Relaxed structures from a DFT study of interstitial N at the coincidence interface of Pnma NiSi(010) with two sheets of graphene

They can include metastable forms and reference structures, such as a clean host or a free molecule. Learned potentials proposed many of the starting structures, and made any amorphous part.

A slab (C84NNi65Si65, net moment 0.9 μB), relaxed in r2SCAN+rVV10 with the first 58 atoms held:
215
Lattice="5.0979 5.5565 0 -10.1958 11.1131 0 0 0 31.92" pbc="T T F"
C -0.594 2.065 9.863
C 0.781 2.507 9.867
C -1.647 3.036 9.866
C 1.106 3.917 9.866
C -1.322 4.446 9.875
C 2.48 4.359 9.868
C 0.053 4.889 9.871
C -3.749 4.976 9.891
C -2.375 5.417 9.891
C 2.805 5.77 9.868
C -4.802 5.947 9.9
C 4.179 6.213 9.862
C 0.378 6.3 9.873
C 1.752 6.742 9.866
C -2.049 6.828 9.9
C -0.675 7.27 9.892
C -4.477 7.357 9.908
C -3.103 7.799 9.903
C -6.905 7.886 9.902
C 2.077 8.152 9.867
C -5.531 8.328 9.909
C -0.35 8.68 9.893
C -7.959 8.858 9.888
C 1.024 9.122 9.882
C -2.778 9.209 9.908
C -5.206 9.739 9.904
C -1.403 9.651 9.904
C -3.831 10.181 9.909
C -7.634 10.268 9.876
C -6.26 10.71 9.884
C -1.078 11.061 9.904
C -8.687 11.239 9.863
C -3.506 11.59 9.909
C -2.132 12.033 9.91
C -5.935 12.12 9.878
C -8.362 12.648 9.864
C -4.56 12.562 9.895
C -6.988 13.09 9.866
C -4.235 13.972 9.882
C -6.663 14.5 9.867
C -5.289 14.943 9.87
C -4.963 16.354 9.863
Si -2.741 3.088 13.341
Si 2.358 3.109 13.333
Si -0.199 5.089 13.341
Si -2.754 8.647 13.346
Si -7.851 8.66 13.332
Si -5.306 10.656 13.338
Si -0.206 10.655 13.345
Si -5.287 16.213 13.329
Ni 0.627 1.664 13.402
Ni -1.927 6.532 13.411
Ni 3.173 6.527 13.409
Ni -4.482 7.213 13.417
Ni 0.625 7.204 13.419
Ni -7.029 12.102 13.413
Ni -1.935 12.096 13.412
Ni -4.481 12.772 13.406
N -5.074 13.115 4.963
C -4.511 12.592 6.205
C -5.644 13.642 6.202
C -9.014 9.91 6.448
C -7.312 11.763 6.448
C -7.028 13.153 6.441
C -5.277 15.066 6.442
C 0.459 1.174 6.524
C 0.776 2.583 6.539
C 2.146 3.022 6.514
C -1.645 3.111 6.548
C -0.271 3.555 6.547
C 2.479 4.436 6.516
C 3.862 4.891 6.515
C 0.057 4.959 6.545
C 1.436 5.401 6.536
C -0.992 5.93 6.55
C 4.182 6.295 6.54
C 1.758 6.816 6.544
C 3.129 7.262 6.547
C 0.709 7.783 6.548
C -5.516 8.392 6.539
C -7.941 8.915 6.454
C -6.569 9.363 6.497
C -3.822 10.231 6.531
C -2.44 10.686 6.532
C -6.24 10.768 6.453
C -4.879 11.17 6.451
C -8.685 11.315 6.487
C -2.106 12.1 6.529
C -3.128 13.082 6.45
C -2.694 4.08 6.55
C -2.364 5.486 6.553
C -4.787 6.011 6.562
C -3.413 6.455 6.56
C -5.834 6.983 6.556
C -0.669 7.339 6.551
C -3.089 7.86 6.563
C -1.718 8.306 6.556
C -4.142 8.828 6.557
C 1.032 9.192 6.552
C -1.396 9.722 6.551
C -0.018 10.163 6.556
Si -0.929 2.232 14.947
Si -3.486 5.944 14.945
Si -6.044 7.806 14.944
Si -0.936 7.795 14.945
Si -3.491 11.515 14.947
Si -6.035 13.361 14.949
Ni 0.73 3.763 14.956
Ni -1.823 4.418 14.961
Ni 3.283 4.428 14.96
Si 1.618 5.945 14.952
Ni -4.38 9.329 14.954
Ni 0.728 9.318 14.954
Ni -6.929 9.99 14.956
Ni -1.83 9.982 14.956
Si -8.587 11.522 14.952
Ni -4.372 14.89 14.956
Ni 0.646 1.666 16.65
Si -2.769 3.154 16.609
Si 2.327 3.178 16.619
Si -0.218 5.013 16.616
Ni -1.902 6.523 16.632
Ni 3.2 6.529 16.646
Ni -4.461 7.213 16.634
Ni 0.646 7.206 16.639
Si -7.878 8.737 16.613
Si -2.778 8.713 16.599
Si -5.331 10.593 16.605
Si -0.229 10.579 16.602
Ni -7.004 12.102 16.648
Ni -1.907 12.096 16.635
Ni -4.458 12.784 16.641
Si -5.314 16.142 16.62
Si -0.948 2.244 18.304
Ni 0.736 3.753 18.305
Ni -1.82 4.422 18.282
Ni 3.288 4.441 18.302
Si -3.511 5.921 18.27
Si 1.599 5.936 18.295
Si -6.062 7.825 18.277
Si -0.961 7.799 18.279
Ni -4.372 9.322 18.271
Ni 0.728 9.302 18.276
Ni -6.919 10.007 18.29
Ni -1.827 9.986 18.268
Si -8.6 11.518 18.311
Si -3.507 11.503 18.28
Si -6.053 13.379 18.298
Ni -4.364 14.889 18.302
Si -2.776 3.155 19.947
Ni -1.926 6.514 19.924
Ni -4.468 7.202 19.919
Ni 0.633 7.204 19.938
Si -2.788 8.698 19.915
Si -5.313 10.602 19.941
Si -0.238 10.572 19.93
Ni -1.912 12.101 19.918
Ni -4.452 12.789 19.937
Ni 0.648 1.664 19.984
Si 2.341 3.181 19.98
Si -0.235 5.018 19.955
Ni 3.196 6.535 19.966
Si -7.866 8.744 19.964
Ni -6.996 12.114 19.968
Si -5.316 16.147 19.982
Ni -1.859 9.97 21.549
Ni 0.728 3.749 21.605
Ni -1.85 4.424 21.608
Si -3.545 5.929 21.614
Si 1.604 5.965 21.627
Si -6.026 7.831 21.577
Si -0.994 7.774 21.601
Ni -4.361 9.326 21.598
Ni 0.708 9.281 21.585
Ni -6.892 10.025 21.615
Si -3.497 11.536 21.623
Ni -4.359 14.898 21.634
Si -0.975 2.245 21.667
Ni 3.274 4.455 21.659
Si -8.575 11.529 21.669
Si -6.012 13.364 21.659
Si -0.227 5.041 23.235
Ni -1.975 6.501 23.246
Ni 0.599 7.229 23.229
Si -2.78 8.665 23.24
Si -0.38 10.499 23.186
Ni -1.9 12.158 23.174
Ni 0.645 1.647 23.335
Si 2.316 3.157 23.31
Ni -4.481 7.15 23.328
Si -7.826 8.737 23.29
Si -5.261 10.594 23.283
Ni -6.954 12.119 23.335
Ni -4.406 12.8 23.283
Si -5.342 16.171 23.326
Si -2.844 3.254 23.376
Ni 3.155 6.615 23.368
Ni 0.754 3.78 24.804
Ni 3.236 4.52 24.806
Ni 0.431 9.204 24.794
Ni -4.295 14.888 24.818
Si -0.994 2.424 24.91
Ni -1.724 4.612 24.893
Si -3.631 5.712 24.936
Ni -4.19 9.377 24.876
Ni -6.847 9.981 24.856
Si -8.573 11.422 24.936
Si 1.467 5.921 24.995
Si -6.007 7.939 25.008
Si -6.118 13.6 24.983
Si -3.062 11.464 25.097
Si -0.736 6.992 25.202
Ni -0.797 11.303 25.295
Ni -5.206 11.665 25.323
Si -1.832 9.233 25.433
